Relaxed surfaces of CuSiAgMgS4 (I-4)

Miller indices refer to the conventional cell with roughly a = 5.4 Å, c = 11.0 Å. A slab's termination, or an adsorbate's site, needn't be the most stable one. Unless it was free, the lattice is the bulk crystal's, which may come from another functional.

A (110) slab with N2 added as an adsorbate (Ag6Cu6Mg6N2S24Si6), relaxed in r2SCAN with the first 28 atoms held:
50
Lattice="7.5817 0 0 0 11.1723 0 0 0 25.7725" pbc="T T F"
S 4.128 10.132 6.011
S 0.019 4.38 6.08
Ag 2.673 8.39 6.545
Mg 1.893 3.43 7.046
S 5.841 6.94 7.589
S 2.041 1.168 7.711
S 5.559 1.4 7.777
Si 7.432 5.58 7.777
Si 3.933 11.154 7.789
S 1.776 6.701 7.92
Cu 7.546 0.479 8.307
Cu 3.958 6.022 8.283
S 7.53 4.385 9.622
S 3.74 9.971 9.622
Ag 1.895 2.793 9.741
Mg 5.686 2.793 9.741
Mg 1.895 8.379 9.741
Ag 5.686 8.379 9.741
S 3.842 4.385 9.86
S 0.051 9.971 9.86
Si 0 0 11.636
Cu 3.791 0 11.636
S 5.805 1.201 11.585
Cu 0 5.586 11.636
Si 3.791 5.586 11.636
S 2.014 6.788 11.585
S 1.777 1.201 11.688
S 5.567 6.788 11.688
S 3.767 4.345 13.384
S 7.556 9.861 13.361
Mg 1.809 2.85 13.545
Ag 2.06 8.205 13.638
Mg 5.593 8.367 13.556
S 3.803 10.017 13.628
S 7.533 4.437 13.662
Ag 5.788 2.585 13.801
Cu 7.339 0.321 14.929
Cu 3.731 6.049 14.936
S 1.929 1.122 15.337
Si 7.369 5.586 15.514
S 5.724 6.988 15.525
Si 3.809 11.094 15.523
S 1.675 6.743 15.674
S 5.496 1.162 15.841
Mg 1.471 9.083 16.242
Ag 1.029 2.799 16.723
S 3.497 9.846 17.152
S 7.135 4.521 17.269
N 7.395 9.346 17.701
N 6.671 9.442 18.514

A (110) slab with N2 added as an adsorbate (Ag6Cu6Mg6N2S24Si6), relaxed in HSE06+D4 with the first 28 atoms held:
50
Lattice="7.5817 0 0 0 11.1723 0 0 0 25.7725" pbc="T T F"
S 4.128 10.132 6.011
S 0.019 4.38 6.08
Ag 2.673 8.39 6.545
Mg 1.893 3.43 7.046
S 5.841 6.94 7.589
S 2.041 1.168 7.711
S 5.559 1.4 7.777
Si 7.432 5.58 7.777
Si 3.933 11.154 7.789
S 1.776 6.701 7.92
Cu 7.546 0.479 8.307
Cu 3.958 6.022 8.283
S 7.53 4.385 9.622
S 3.74 9.971 9.622
Ag 1.895 2.793 9.741
Mg 5.686 2.793 9.741
Mg 1.895 8.379 9.741
Ag 5.686 8.379 9.741
S 3.842 4.385 9.86
S 0.051 9.971 9.86
Si 0 0 11.636
Cu 3.791 0 11.636
S 5.805 1.201 11.585
Cu 0 5.586 11.636
Si 3.791 5.586 11.636
S 2.014 6.788 11.585
S 1.777 1.201 11.688
S 5.567 6.788 11.688
S 7.544 9.86 13.338
S 3.755 4.334 13.356
Mg 1.805 2.853 13.509
Mg 5.597 8.374 13.527
S 7.541 4.424 13.649
Ag 2.02 8.26 13.563
S 3.811 10.006 13.623
Ag 5.742 2.636 13.731
Cu 7.296 0.334 14.89
Cu 3.803 6.022 14.936
S 1.928 1.126 15.275
Si 7.412 5.6 15.466
S 5.791 7.012 15.487
Si 3.799 11.131 15.473
S 1.703 6.751 15.585
S 5.453 1.221 15.782
Mg 1.529 9.046 16.21
Ag 1.121 2.829 16.696
S 3.51 9.883 17.107
S 7.196 4.541 17.219
N 7.403 9.395 17.588
N 6.666 9.535 18.375
